Relaxed surfaces of MnNiV4O12 (P-1)

Miller indices refer to the conventional cell with roughly a = 5.0 Å, b = 7.0 Å, c = 6.6 Å, alpha = 90.0°, beta = 110.3°, gamma = 110.7°. A slab's termination, or an adsorbate's site, needn't be the most stable one. Unless it was free, the lattice is the bulk crystal's, which may come from another functional.

A (10-1) slab (6 Mn, 6 Ni, 72 O and 24 V atoms), relaxed in r2SCAN+U:
108
Lattice="6.9465 0 0 -3.4682 13.0764 0 0 0 29.1016" pbc="T T F"
O 3.437 3.875 7.344
O -1.771 10.414 7.344
O 0.035 3.767 7.382
O 1.774 10.304 7.382
V -0.025 4.01 8.932
V 3.494 4.06 8.902
V 1.713 10.548 8.932
V -1.714 10.599 8.902
O -0.084 5.717 9.24
O 3.55 5.759 9.249
O -1.658 12.298 9.249
O 1.654 12.255 9.239
O 5.188 3.442 9.321
O -0.02 9.98 9.321
O 1.753 3.58 9.391
O 3.492 10.119 9.391
Mn 1.728 6.499 10.145
Mn 3.466 13.037 10.145
Ni 5.214 6.482 10.227
Ni 0.006 13.02 10.227
O 5.096 1.05 10.932
O 1.859 1.075 10.934
O -0.006 3.013 10.859
O -0.112 7.588 10.932
O 3.598 7.613 10.933
O 1.733 9.551 10.858
O 3.484 3.199 10.969
O -1.724 9.738 10.969
V 1.764 2.72 11.298
V 5.188 2.688 11.322
V -0.019 9.226 11.322
V 3.502 9.258 11.298
O 1.703 5.211 11.724
O 5.243 5.193 11.701
O 0.035 11.731 11.701
O 3.441 11.749 11.724
O 1.718 2.819 12.975
O 5.23 2.766 12.994
O 0.022 9.304 12.994
O 3.457 9.357 12.975
V 1.717 5.354 13.385
V 5.231 5.372 13.364
V 0.023 11.911 13.364
V 3.456 11.893 13.385
O -0.083 0.457 13.717
O 3.554 0.471 13.676
O -1.653 7.009 13.676
O 1.656 6.995 13.718
O -0.003 4.869 13.774
O 3.476 4.97 13.767
O 1.736 11.407 13.774
O -1.732 11.508 13.767
Mn 1.735 1.495 14.551
Ni 5.208 1.495 14.551
Ni 0.001 8.033 14.551
Mn 3.474 8.033 14.551
O 1.734 4.559 15.335
O 5.212 4.659 15.328
O 3.473 11.097 15.334
O 0.005 11.198 15.328
O -0.084 2.519 15.426
O 3.553 2.533 15.384
O -1.654 9.072 15.384
O 1.655 9.058 15.425
V -0.021 4.156 15.737
V 3.492 4.174 15.717
V -1.716 10.712 15.717
V 1.717 10.694 15.737
O 1.752 0.171 16.126
O 5.187 0.224 16.108
O 3.492 6.71 16.127
O -0.02 6.762 16.108
O -0.034 4.336 17.401
O 3.507 4.317 17.378
O -1.701 10.855 17.378
O 1.705 10.874 17.401
V 1.706 0.27 17.804
V 5.228 0.303 17.779
V 0.021 6.84 17.779
V 3.446 6.809 17.804
O 1.726 6.329 18.133
O 3.464 12.867 18.133
O 1.611 1.915 18.168
O 5.321 1.94 18.17
O 5.215 6.515 18.243
O 0.114 8.478 18.17
O 3.351 8.454 18.168
O 0.007 13.054 18.243
Ni -0.004 3.046 18.875
Ni 1.734 9.585 18.875
Mn 3.482 3.03 18.957
Mn -1.726 9.568 18.957
O 3.456 5.948 19.71
O -1.752 12.486 19.71
O 0.021 6.086 19.781
O 1.76 12.625 19.781
O 1.659 3.769 19.852
O 5.294 3.811 19.863
O 0.086 10.349 19.862
O 3.398 10.308 19.853
V 1.716 5.468 20.2
V 5.235 5.518 20.169
V 3.454 12.007 20.2
V 0.027 12.056 20.169
O 5.175 5.762 21.72
O -0.033 12.3 21.72
O 1.773 5.652 21.758
O 3.512 12.192 21.758

A (021) slab (6 Mn, 6 Ni, 72 O and 24 V atoms), relaxed in r2SCAN+U with the first 38 atoms held:
108
Lattice="4.9635 0 0 2.3442 14.9054 0 0 0 29.5272" pbc="T T F"
O 1.462 0.155 11.434
O 3.835 0.351 12.746
O 3.111 3.336 12.72
O 1.931 5.764 12.744
O 3.162 13.146 12.687
O 5.009 7.849 12.758
O 4.342 10.683 12.837
V 3.492 7.199 12.988
V 4.664 14.599 13.004
Mn 4.814 2.018 13.412
Ni 5.986 9.471 13.412
V 2.345 4.343 13.82
V 3.518 11.742 13.835
O 2.668 8.259 13.986
O 1.554 0.701 14.104
O 0.83 3.686 14.078
O 3.848 5.796 14.137
O 2 11.093 14.066
O 5.078 13.177 14.08
O 3.204 3.881 15.39
O 1.258 5.992 15.45
O 5.497 8.977 15.423
O 4.317 11.405 15.448
O 4.384 1.419 15.541
O 2.432 13.49 15.462
V 4.706 5.335 15.707
V 5.878 12.841 15.692
Ni 1.065 0.206 16.115
Mn 2.237 7.659 16.115
V 3.56 2.478 16.539
V 4.731 9.984 16.524
O 5.054 13.9 16.69
O 2.042 1.828 16.769
O 5.12 3.913 16.783
O 3.94 6.342 16.807
O 3.216 9.327 16.781
O 6.234 11.437 16.841
O 5.59 9.523 18.093
O 4.294 4.163 6.847
O 4.483 1.283 6.969
O 5.743 8.771 6.965
O 5.439 11.661 7.041
O 1.801 3.186 7.202
O 1.169 6.087 7.259
O 2.982 10.766 7.28
O 2.339 13.532 7.342
V 5.159 2.887 7.427
V 6.356 10.376 7.499
Mn 2.758 5.021 7.752
Ni 3.897 12.523 7.77
V 5.352 7.346 7.948
V 6.474 14.779 7.973
O 3.762 6.892 8.059
O 4.89 14.287 8.082
O 4.995 2.825 9.196
O 6.191 10.164 9.245
O 4.881 0.093 9.655
O 6.071 7.457 9.66
O 3.484 12.499 9.939
O 2.364 4.944 10.023
O 3.733 9.566 10.034
O 2.567 2.139 10.081
V 1.033 1.649 10.338
V 2.234 9.021 10.369
Ni 3.801 3.627 10.756
Mn 4.959 11.119 10.766
V 1.433 6.006 10.933
V 2.601 13.542 10.921
O 4.888 5.328 11.044
O 6.038 12.893 11.033
O 2.732 7.495 11.344
O 5.367 2.575 11.587
O 1.655 9.927 11.65
O 1.684 7.103 17.94
O 2.777 14.656 17.877
O 4.319 2.183 18.183
O 2.163 4.35 18.484
O 3.358 11.689 18.495
V 0.654 3.671 18.595
V 1.831 11.041 18.607
Ni 3.25 6.051 18.771
Mn 4.437 13.464 18.761
V 4.817 0.657 19.158
V 6.018 8.028 19.189
O 4.484 7.538 19.445
O 3.318 0.111 19.492
O 4.687 4.734 19.505
O 5.912 12.084 19.588
O 0.98 2.221 19.868
O 2.169 9.584 19.873
O 2.056 6.852 20.331
O 3.204 14.419 20.282
O 4.503 10.295 21.446
O 3.287 2.784 21.469
V 1.697 2.331 21.58
V 2.919 9.804 21.555
Mn 4.291 4.655 21.776
Ni 5.496 12.059 21.757
V 3.038 14.207 22.028
V 1.89 6.79 22.1
O 2.09 11.05 22.186
O 6.412 13.817 22.247
O 0.917 3.59 22.269
O 5.248 6.491 22.323
O 3.955 12.921 22.486
O 1.306 0.906 22.563
O 2.565 8.393 22.559
O 2.755 5.513 22.679

A (001) slab (2 Mn, 2 Ni, 24 O and 8 V atoms), relaxed in r2SCAN+U:
36
Lattice="4.9635 0 0 2.4281 6.5083 0 0 0 26.2316" pbc="T T F"
O 0.939 1.508 7.238
O 2.124 4.766 7.158
V 1.303 3.24 7.846
V 2.519 6.456 7.827
O 3.591 0.502 8.29
O 4.811 3.776 8.35
O 2.203 2.967 9.236
O 3.346 6.086 9.241
Mn 2.557 0.905 10.004
Ni 3.783 4.15 10.007
O 4.268 2.207 10.731
O 5.42 5.308 10.705
O 2.798 4.513 11.706
O 1.588 1.274 11.764
V 6.249 5.065 12.133
V 5.039 1.853 12.175
O 4.187 0.288 12.669
O 5.462 3.536 12.761
O 4.699 5.656 13.472
O 3.545 2.396 13.562
V 2.694 0.831 14.057
V 3.911 4.127 14.1
O 1.18 1.409 14.467
O 2.398 4.679 14.525
O 3.464 0.477 15.501
O 4.741 3.883 15.528
Mn 5.175 1.779 16.228
Ni 6.378 5.042 16.226
O 1.851 3.105 16.99
O 2.995 6.225 16.996
O 4.142 2.182 17.942
O 5.349 5.416 17.882
V 2.678 2.736 18.405
V 3.894 5.951 18.386
O 1.83 1.176 18.993
O 3.073 4.426 19.074
